Relaxed point defects in Ga2Te5 (I4/m)

Each is one defect in a periodic cell, named by the atoms that it adds and removes. Nearby atoms may have rearranged, and its site needn't be the most stable one. Unless it was free, the lattice is the bulk crystal's, which may come from another functional.

One interstitial Te atom (Ga16Te41, charge -4), loosely relaxed in r2SCAN+rVV10:
57
Lattice="8.0056 -8.0056 6.8594 8.0056 8.0056 6.8594 -8.0056 -8.0056 6.8594" pbc="T T T"
Te 1.298 -2.5 3.405
Te 2.514 1.302 3.406
Te 3.974 -4.028 3.477
Te 4.021 3.975 3.477
Ga 0.006 -4 5.175
Ga 3.989 -0.013 5.193
Te 0.003 -8.005 6.903
Te -2.629 -6.524 6.92
Te 5.062 -6.273 6.869
Te 1.451 -5.358 6.927
Te -1.505 -2.639 6.885
Te 6.526 -2.633 6.88
Te 2.631 -1.506 6.922
Te -0.004 -0.005 6.909
Te 8.002 -0.001 6.904
Te 5.357 1.452 6.918
Te 6.261 5.054 6.886
Te 7.976 -7.977 8.299
Ga -3.934 -8.117 8.598
Ga 3.975 -7.911 8.558
Ga -0.013 -3.977 8.64
Ga 8.097 -3.949 8.573
Ga 3.99 -0.004 8.649
Ga 7.886 3.962 8.586
Te 3.984 -11.99 10.333
Te 1.377 -10.477 10.295
Te 5.51 -9.313 10.263
Te 2.509 -6.597 10.339
Te -1.376 -5.528 10.303
Te 6.69 -5.508 10.254
Te 4.021 -3.981 10.335
Te 5.521 -1.374 10.324
Te 10.462 1.373 10.268
Te -2.494 -9.425 10.409
Te 1.295 -2.477 10.412
Te 9.416 -2.511 10.37
Te 2.482 1.293 10.406
Te 6.596 2.494 10.385
Ga 4.016 -7.984 12.018
Ga 8.031 -4.035 12.037
Ga 0.1 -11.986 12.077
Ga -0.084 -4.048 12.089
Ga 4.027 -0.087 12.105
Ga 11.948 0.094 12.066
Te 0.034 -0.034 12.434
Te 2.641 -9.456 13.732
Te 6.558 -2.646 13.736
Te 1.737 -13.065 13.776
Te 5.368 -6.506 13.766
Te 1.474 -5.375 13.786
Te 9.507 -5.376 13.796
Te 2.939 -1.732 13.792
Te 10.634 -1.485 13.751
Ga 4.004 -8.016 15.482
Ga 7.993 -4.001 15.497
Te 5.505 -9.301 17.258
Te 6.717 -5.524 17.251

One interstitial Te atom (Ga16Te41, charge +3, atomic moments summing to 0.6 μB), relaxed in r2SCAN+rVV10:
57
Lattice="8.0056 -8.0056 6.8594 8.0056 8.0056 6.8594 -8.0056 -8.0056 6.8594" pbc="T T T"
Te 1.386 -2.653 3.418
Te -0.002 -0.001 3.421
Te 2.653 1.382 3.393
Ga -0.076 -4.063 5.164
Ga 4.051 -0.07 5.163
Te 6.526 -2.651 6.821
Te -1.522 -2.623 6.825
Te 2.622 -1.517 6.839
Te 6.481 5.366 6.832
Te -2.641 -6.533 6.85
Te 5.38 -6.492 6.851
Te 1.475 -5.358 6.864
Te 7.999 -0.007 6.853
Te 5.362 1.474 6.851
Ga -3.939 -8.101 8.528
Ga 3.951 -7.938 8.529
Ga -0.045 -4.013 8.536
Ga 8.08 -3.943 8.523
Ga 4.03 -0.048 8.534
Ga 7.923 3.947 8.532
Te 1.433 -10.585 10.281
Te 5.351 -9.391 10.296
Te -2.409 -9.337 10.294
Te 2.404 -6.678 10.256
Te -1.432 -5.429 10.269
Te 6.617 -5.353 10.27
Te 3.753 -3.979 10.274
Te 1.327 -2.511 10.285
Te 9.333 -2.41 10.275
Te 5.424 -1.435 10.291
Te 2.511 1.328 10.259
Te 10.583 1.431 10.261
Te 6.677 2.406 10.277
Te 3.979 3.752 10.279
Ga 0.042 -12.003 12.01
Ga 3.936 -7.913 12.021
Ga -0.032 -4.043 12.017
Ga 8.085 -3.95 12.019
Ga 4.021 -0.03 12.017
Ga 11.981 0.043 12.016
Te 0.001 -0.021 13.573
Te 1.519 -13.391 13.721
Te 2.638 -9.48 13.701
Te 5.37 -6.478 13.706
Te 1.472 -5.376 13.722
Te 9.525 -5.372 13.716
Te 6.531 -2.635 13.691
Te 2.634 -1.531 13.7
Te 10.648 -1.479 13.701
Te 8.01 0.003 13.712
Te 8.002 -7.991 13.841
Ga 3.979 -7.975 15.392
Ga 8.038 -3.965 15.394
Te 4.025 -11.763 17.136
Te 5.49 -9.338 17.146
Te 6.675 -5.498 17.12
Te 4.249 -4.03 17.141

One interstitial Te atom (Ga16Te41, charge -1, atomic moments summing to 0.6 μB), relaxed in r2SCAN+rVV10:
57
Lattice="8.0056 -8.0056 6.8594 8.0056 8.0056 6.8594 -8.0056 -8.0056 6.8594" pbc="T T T"
Te 3.999 -4.007 3.477
Te 1.363 -2.558 3.52
Te 2.572 1.351 3.463
Te 4.008 3.997 3.475
Ga -0.007 -4.045 5.215
Ga 4.038 0.005 5.207
Te -0.001 -8.005 6.903
Te -2.616 -6.496 6.912
Te 5.22 -6.465 6.887
Te 1.477 -5.373 6.944
Te -1.494 -2.638 6.886
Te 6.497 -2.616 6.879
Te 2.649 -1.477 6.901
Te 8.005 -0.002 6.908
Te 5.388 1.506 6.918
Te 6.625 5.421 6.891
Te 7.981 -7.988 8.318
Ga -3.922 -8.046 8.611
Ga 3.943 -7.982 8.596
Ga -0.025 -3.993 8.621
Ga 7.984 -3.971 8.605
Ga 4.035 -0.011 8.612
Ga 8.011 3.981 8.63
Te 3.995 -12.005 10.336
Te 1.372 -10.502 10.309
Te 5.441 -9.366 10.343
Te -1.372 -5.496 10.32
Te 6.63 -5.483 10.331
Te 4 -4.003 10.338
Te 1.362 -2.524 10.343
Te 9.382 -2.526 10.344
Te 5.513 -1.383 10.319
Te 2.555 1.346 10.328
Te 10.478 1.378 10.278
Te -2.479 -9.391 10.388
Te 2.49 -6.625 10.351
Te 6.623 2.508 10.355
Ga -0.005 -11.98 12.032
Ga 8.027 -4.014 12.048
Ga 3.965 -8.002 12.059
Ga 0.019 -4.053 12.06
Ga 4.06 -0.028 12.072
Ga 11.926 0.04 12.053
Te 0.02 -0.019 12.426
Te 6.529 -2.633 13.726
Te 1.377 -13.433 13.759
Te 2.615 -9.516 13.757
Te 8.002 -8.007 13.768
Te 5.352 -6.531 13.762
Te 1.51 -5.393 13.792
Te 9.496 -5.373 13.778
Te 2.784 -1.546 13.782
Te 10.619 -1.51 13.753
Ga 3.968 -8.014 15.464
Ga 8.013 -3.964 15.452
Te 6.647 -5.452 17.149
Te 5.442 -9.347 17.208

Ga in place of one Te atom (Ga17Te39, charge +3), loosely relaxed in r2SCAN+rVV10:
56
Lattice="8.0056 -8.0056 6.8594 8.0056 8.0056 6.8594 -8.0056 -8.0056 6.8594" pbc="T T T"
Te 2.559 1.398 3.385
Te -3.814 -3.986 3.524
Te 1.378 -2.539 3.466
Ga 0.027 -4.037 5.234
Ga 3.978 0.072 5.186
Te 6.544 5.345 6.847
Te 0.115 -8.054 6.91
Te -2.546 -6.526 6.893
Te 5.42 -6.537 6.884
Te 1.558 -5.366 6.918
Te -1.476 -2.661 6.894
Te 6.372 -2.518 6.9
Te 2.618 -1.463 6.853
Te 5.38 1.539 6.886
Te 7.976 7.851 6.898
Ga -4.005 -7.956 8.515
Ga 4.09 -0.087 8.526
Ga 4.074 -8.032 8.614
Ga 0.04 -4.006 8.593
Ga 8.028 3.969 8.6
Ga 7.519 -3.385 9.045
Te 1.468 -10.447 10.232
Te -2.653 -9.435 10.344
Te 2.545 -6.686 10.304
Te -1.308 -5.521 10.307
Te 6.705 -5.49 10.298
Te 3.944 -4.103 10.341
Te -3.87 -4.043 10.273
Te 1.42 -2.527 10.31
Te 5.515 -1.424 10.304
Te 10.451 1.269 10.314
Te 2.707 1.364 10.347
Te 6.674 2.504 10.331
Te 11.749 3.9 10.306
Te 5.578 -9.346 10.372
Te 9.49 -2.497 10.444
Ga -0.701 -11.126 11.437
Ga 0.079 -4.043 11.995
Ga 12.041 -0.013 12.03
Ga 4.015 -8.03 12.075
Ga 8.108 -4.081 12.076
Ga 4.116 -0.022 12.091
Ga 0.744 -13.912 12.253
Te 2.615 -9.537 13.747
Te 0.061 -7.923 13.736
Te 6.625 -2.669 13.749
Te 2.724 -1.548 13.72
Te 7.976 -8.019 13.766
Te 5.35 -6.52 13.778
Te 9.589 -5.461 13.756
Te 1.549 -5.351 13.765
Te 10.721 -1.515 13.765
Ga 8.186 -4.022 15.408
Ga 3.999 -8.054 15.452
Te 5.543 -9.343 17.176
Te 6.721 -5.446 17.163

Ga in place of one Te atom (Ga17Te39, charge -1), relaxed in r2SCAN+rVV10:
56
Lattice="8.0056 -8.0056 6.8594 8.0056 8.0056 6.8594 -8.0056 -8.0056 6.8594" pbc="T T T"
Ga 0.018 -0.007 1.106
Te 1.352 -2.549 3.419
Te 2.532 1.362 3.376
Ga -0.022 -4.025 5.122
Ga 3.982 -0.006 5.113
Te 5.431 -6.567 6.85
Te -2.649 -6.531 6.833
Te 6.508 -2.655 6.82
Te -1.497 -2.644 6.827
Te 2.62 -1.489 6.832
Te 5.347 1.473 6.837
Te 6.566 5.446 6.827
Te 1.471 -5.365 6.852
Ga -4.01 -8.056 8.513
Ga 4.018 -7.979 8.525
Ga 8.029 -4.011 8.517
Ga 7.95 4.022 8.522
Ga -0.015 -4.004 8.556
Ga 3.99 -0.012 8.551
Te 2.506 -6.648 10.242
Te 2.514 1.37 10.248
Te 1.348 -10.547 10.285
Te -2.528 -9.374 10.277
Te 5.453 -9.371 10.3
Te -1.379 -5.469 10.279
Te 6.628 -5.469 10.261
Te 3.976 -4.003 10.283
Te 1.357 -2.528 10.267
Te 9.35 -2.52 10.265
Te 5.455 -1.365 10.289
Te 10.529 1.362 10.271
Te 6.622 2.515 10.254
Ga 0.015 -12.058 12.019
Ga 3.975 -7.986 11.988
Ga -0.027 -3.976 12.019
Ga 8.009 -4.017 11.978
Ga 3.951 -0.015 12.012
Ga 12.032 0.03 12.024
Te 1.452 -13.425 13.716
Te 2.627 -9.482 13.698
Te -0.02 -8.009 13.693
Te 7.993 -8.011 13.698
Te 5.352 -6.523 13.71
Te 1.464 -5.366 13.715
Te 9.48 -5.373 13.714
Te 6.526 -2.646 13.68
Te 10.651 -1.487 13.697
Te 2.572 -1.45 13.694
Te 8.004 -0.009 13.697
Ga 3.99 -8.015 15.42
Ga 7.991 -4.005 15.417
Te 3.998 -11.988 17.131
Te 5.471 -9.372 17.144
Te 6.622 -5.487 17.126
Te 4.006 -4.012 17.137
Te 11.994 -4.014 17.133

Ga in place of one Te atom (Ga17Te39, charge +2, atomic moments summing to 0.6 μB), loosely relaxed in r2SCAN+rVV10:
56
Lattice="8.0056 -8.0056 6.8594 8.0056 8.0056 6.8594 -8.0056 -8.0056 6.8594" pbc="T T T"
Te 1.38 -2.567 3.437
Te 2.575 1.372 3.407
Te -3.84 -4.006 3.507
Ga 0.023 -4.035 5.215
Ga 3.999 0.03 5.185
Te 2.605 -1.495 6.845
Te 8.045 -7.96 6.894
Te -2.573 -6.517 6.894
Te 5.418 -6.485 6.883
Te 1.553 -5.363 6.905
Te -1.472 -2.659 6.888
Te 6.334 -2.548 6.903
Te 8.038 0.079 6.893
Te 5.37 1.509 6.9
Te 6.443 5.247 6.86
Ga -3.987 -7.989 8.527
Ga 4.059 -0.103 8.544
Ga 4.1 -8.013 8.597
Ga 0.038 -4.012 8.589
Ga 7.98 3.96 8.56
Ga 7.525 -3.41 9.03
Te 1.474 -10.42 10.189
Te -2.597 -9.436 10.349
Te 5.584 -9.352 10.344
Te 2.54 -6.694 10.3
Te -1.306 -5.538 10.298
Te 6.702 -5.492 10.319
Te -3.861 -4.078 10.275
Te 1.406 -2.551 10.33
Te 5.502 -1.425 10.31
Te 10.48 1.279 10.305
Te 2.666 1.368 10.343
Te 6.677 2.487 10.331
Te 11.805 3.904 10.262
Te 3.932 -4.104 10.353
Te 9.484 -2.502 10.43
Ga -0.613 -11.217 11.495
Ga 0.007 -4.029 12.036
Ga 12.069 0.015 12.034
Ga 4.024 -8.044 12.059
Ga 8.109 -4.071 12.077
Ga 4.099 -0.015 12.08
Ga 0.861 -13.689 12.406
Te 2.623 -9.534 13.737
Te 1.524 -5.385 13.749
Te 2.672 -1.498 13.713
Te 8.117 -0.034 13.739
Te 7.993 -8.016 13.759
Te 5.346 -6.529 13.77
Te 9.596 -5.451 13.753
Te 6.622 -2.666 13.75
Te 10.709 -1.484 13.753
Ga 4.02 -8.072 15.449
Ga 8.163 -4.039 15.422
Te 5.551 -9.354 17.192
Te 6.729 -5.47 17.163

Te in place of one Ga atom (Ga15Te41, charge +1), relaxed in r2SCAN+rVV10:
56
Lattice="8.0056 -8.0056 6.8594 8.0056 8.0056 6.8594 -8.0056 -8.0056 6.8594" pbc="T T T"
Te 1.342 -2.517 3.431
Te 2.509 1.405 3.38
Ga -0.008 -4.023 5.133
Ga 3.945 0.061 5.144
Te 6.422 -2.572 6.557
Te -1.517 -2.658 6.816
Te 2.603 -1.468 6.837
Te 6.511 5.353 6.842
Te 0 -7.997 6.853
Te -2.642 -6.56 6.851
Te 5.404 -6.542 6.875
Te 1.486 -5.365 6.857
Te 5.336 1.512 6.859
Ga -0.023 -4.002 8.536
Ga -4.025 -8.032 8.567
Ga 3.988 -8.022 8.56
Te 7.993 -4.064 8.566
Ga 3.996 -0.018 8.568
Ga 7.986 3.993 8.59
Te 1.382 -10.522 10.231
Te 5.447 -9.4 10.298
Te 2.458 -6.673 10.255
Te -1.375 -5.496 10.27
Te -3.923 -4.013 10.308
Te 3.918 -4.011 10.311
Te 1.349 -2.53 10.271
Te 5.47 -1.423 10.279
Te 2.51 1.331 10.325
Te 10.535 1.366 10.266
Te 6.635 2.488 10.289
Te 4.004 3.979 10.266
Te 11.981 4.005 10.271
Te -2.545 -9.353 10.362
Te 9.422 -2.451 10.546
Te 6.526 -5.623 10.604
Ga -0.008 -12.022 11.872
Ga 3.923 -8.043 11.984
Ga -0.002 -4.022 11.994
Ga 4.015 -0.062 12.002
Ga 12.043 0.033 11.984
Ga 7.989 -4.027 12.115
Te 1.59 -13.471 13.408
Te 10.648 -1.485 13.637
Te 2.583 -9.503 13.721
Te 7.973 -8.028 13.716
Te -0.011 -7.949 13.678
Te 5.319 -6.538 13.654
Te 1.469 -5.382 13.732
Te 6.501 -2.615 13.744
Te 2.648 -1.55 13.708
Te -0.013 -0.104 13.672
Te 9.486 -5.408 13.775
Ga 4.001 -8.039 15.421
Ga 7.986 -4.005 15.426
Te 6.597 -5.506 17.089
Te 5.523 -9.358 17.155

Te in place of one Ga atom (Ga15Te41, charge -1), relaxed in r2SCAN+rVV10:
56
Lattice="8.0056 -8.0056 6.8594 8.0056 8.0056 6.8594 -8.0056 -8.0056 6.8594" pbc="T T T"
Te 1.34 -2.525 3.441
Te 2.476 1.422 3.369
Te 4.072 4.036 3.501
Ga 3.925 0.042 5.103
Ga -0.003 -4.037 5.156
Te 6.425 -2.544 6.564
Te -2.63 -6.544 6.849
Te -1.525 -2.676 6.833
Te 2.637 -1.49 6.832
Te 5.334 1.496 6.81
Te -0.007 -8.021 6.911
Te 5.4 -6.493 6.916
Te 1.49 -5.364 6.889
Te 6.457 5.279 6.856
Te 8.458 -3.59 8.383
Ga 4.048 -0.041 8.542
Ga -4.047 -7.998 8.552
Ga 4.019 -7.979 8.628
Ga 0 -3.968 8.573
Ga 7.992 3.994 8.568
Te 1.392 -10.553 10.273
Te -2.578 -9.355 10.297
Te 5.52 -9.359 10.319
Te 2.521 -6.605 10.307
Te -1.361 -5.476 10.273
Te 4.083 -4.046 10.333
Te 1.331 -2.477 10.271
Te 5.543 -1.401 10.27
Te 2.577 1.332 10.258
Te 10.494 1.353 10.317
Te 6.662 2.481 10.283
Te 4.054 3.994 10.277
Te 11.952 3.984 10.281
Te 6.49 -5.663 10.563
Te 9.456 -2.408 10.772
Ga -0.026 -12.053 11.91
Ga 4.027 -7.975 12.013
Ga 0.012 -3.971 11.988
Ga 4.054 -0.038 11.967
Ga 7.902 -4.104 12.065
Ga 12.012 0.052 12.066
Te 1.525 -13.576 13.428
Te -0.003 -7.936 13.579
Te 2.626 -9.451 13.65
Te 5.374 -6.527 13.74
Te 1.51 -5.322 13.724
Te 2.635 -1.486 13.668
Te 15.95 -0.058 13.674
Te 7.97 -8.037 13.758
Te 9.456 -5.427 13.768
Te 6.494 -2.638 13.768
Te 10.665 -1.463 13.776
Ga 3.986 -8.012 15.443
Ga 8.001 -4.015 15.44
Te 6.599 -5.519 17.098
Te 5.478 -9.337 17.221

One Te vacancy (Ga42Te104, charge -2), relaxed in r2SCAN+rVV10:
146
Lattice="0 16.0113 6.8594 16.0113 8.0056 0 4.0028 4.0028 -17.1486" pbc="T T T"
Ga 16.051 12.084 -15.491
Ga 12.015 7.999 -15.433
Te 6.53 5.361 -13.724
Te 7.987 8.003 -13.716
Te 5.362 9.481 -13.721
Te 13.358 9.5 -13.718
Te 17.486 10.647 -13.744
Te 9.485 10.665 -13.729
Te 14.528 13.369 -13.721
Te 10.647 14.53 -13.718
Te 18.663 14.526 -13.744
Te 16.03 15.993 -13.724
Te 17.521 18.65 -13.732
Ga 3.983 8.002 -12.014
Ga 11.995 8.014 -12.009
Ga 8.001 12.014 -12.008
Ga 16.013 11.996 -12.022
Ga 12.011 16.011 -12.003
Ga 16.029 19.988 -12.002
Ga 19.942 24.064 -11.944
Te 4.001 4.005 -10.293
Te 5.493 6.647 -10.308
Te 10.514 9.358 -10.272
Te 6.636 10.535 -10.294
Te 14.648 10.522 -10.291
Te 12 12.012 -10.282
Te 3.989 12.056 -10.29
Te 9.355 13.498 -10.281
Te 17.368 13.486 -10.299
Te 13.508 14.64 -10.297
Te 5.481 14.659 -10.293
Te 10.52 17.349 -10.276
Te 18.515 17.352 -10.286
Te 6.57 18.543 -10.29
Te 14.662 18.505 -10.296
Te 11.966 20.006 -10.289
Te 9.36 21.487 -10.283
Te 17.357 21.505 -10.29
Te 13.489 22.651 -10.299
Te 18.521 25.421 -10.274
Ga 4.005 8.003 -8.589
Ga 12.021 8.003 -8.568
Ga 7.98 12.016 -8.57
Ga 16.011 12.006 -8.578
Ga 3.937 16.048 -8.626
Ga 12.028 16 -8.575
Ga 7.949 19.948 -8.631
Ga 16.002 20.001 -8.588
Te 2.651 6.516 -6.866
Te 10.65 6.523 -6.856
Te 8.001 8.009 -6.859
Te 5.356 9.488 -6.859
Te 9.484 10.659 -6.865
Te 17.507 10.653 -6.868
Te 14.532 13.363 -6.853
Te 10.656 14.523 -6.862
Te 7.992 16.03 -6.852
Te 16.021 16.012 -6.858
Te 5.356 17.482 -6.868
Te 13.375 17.494 -6.857
Te 9.487 18.65 -6.878
Te 17.506 18.654 -6.87
Te 14.525 21.359 -6.854
Te 10.652 22.527 -6.859
Te 18.646 22.536 -6.86
Te 16.022 24.026 -6.853
Te 6.518 5.354 -6.845
Te 13.366 9.493 -6.848
Te 6.498 13.368 -6.845
Ga 8.012 20.014 -5.159
Ga 3.994 8.005 -5.139
Ga 12.006 8.005 -5.128
Ga 8.002 12.02 -5.14
Ga 16.024 12.005 -5.138
Ga 3.993 16.015 -5.149
Ga 12.016 15.999 -5.147
Ga 16.022 20.014 -5.149
Te 3.995 3.995 -3.434
Te 1.37 5.484 -3.427
Te 9.363 5.493 -3.428
Te 5.492 6.661 -3.434
Te 2.509 9.365 -3.419
Te 10.53 9.369 -3.409
Te 6.642 10.526 -3.43
Te 14.661 10.537 -3.42
Te 3.996 12.007 -3.43
Te 12.024 11.989 -3.434
Te 9.361 13.496 -3.424
Te 5.484 14.657 -3.435
Te 13.518 14.651 -3.441
Te 2.51 17.368 -3.42
Te 10.532 17.36 -3.423
Te 6.65 18.526 -3.439
Te 14.661 18.532 -3.428
Te 12.015 20.01 -3.428
Te 9.366 21.496 -3.431
Te 17.366 21.503 -3.424
Te 13.498 22.665 -3.443
Ga 4.014 8.019 -1.7
Ga 12.067 8.071 -1.655
Ga 7.989 12.019 -1.711
Ga 16.079 11.972 -1.662
Ga 4.006 16.014 -1.71
Ga 12.035 16.004 -1.717
Ga 7.997 20.015 -1.719
Ga 16.011 20.018 -1.7
Te 1.496 2.6 -0.013
Te 6.526 5.369 0.012
Te 2.66 6.515 0.002
Te 10.658 6.533 -0.002
Te 8.051 8.014 0.002
Te 5.355 9.515 0.008
Te 13.447 9.477 0.003
Te 1.501 10.669 -0.002
Te 9.497 10.67 -0.01
Te 6.509 13.379 0.01
Te 14.535 13.361 0.005
Te 2.648 14.534 0.01
Te 10.661 14.522 -0.006
Te 8.016 16.007 -0.006
Te 16.028 15.964 0.002
Te 5.368 17.498 0.003
Te 13.381 17.485 0.006
Te 9.503 18.661 -0.015
Te 14.523 21.374 0.02
Te 16.016 24.015 0.006
Ga 0.073 3.957 1.656
Ga 3.988 8.033 1.714
Ga 8.005 12.008 1.717
Ga 4.003 16.024 1.735
Ga 12.016 16.007 1.721
Ga 8.021 20.005 1.721
Ga 16.032 20.018 1.726
Te 2.495 9.37 3.444
Te 3.985 12.028 3.438
Te 9.369 13.49 3.432
Te 5.488 14.652 3.434
Te 10.531 17.354 3.443
Te 6.658 18.519 3.431
Te 14.653 18.539 3.433
Te 12.028 20.017 3.428
Te 13.486 22.658 3.437
Te 1.352 13.494 3.455
Te 2.533 17.374 3.458
Ga 8.001 20.021 5.145
Ga 3.968 15.937 5.205
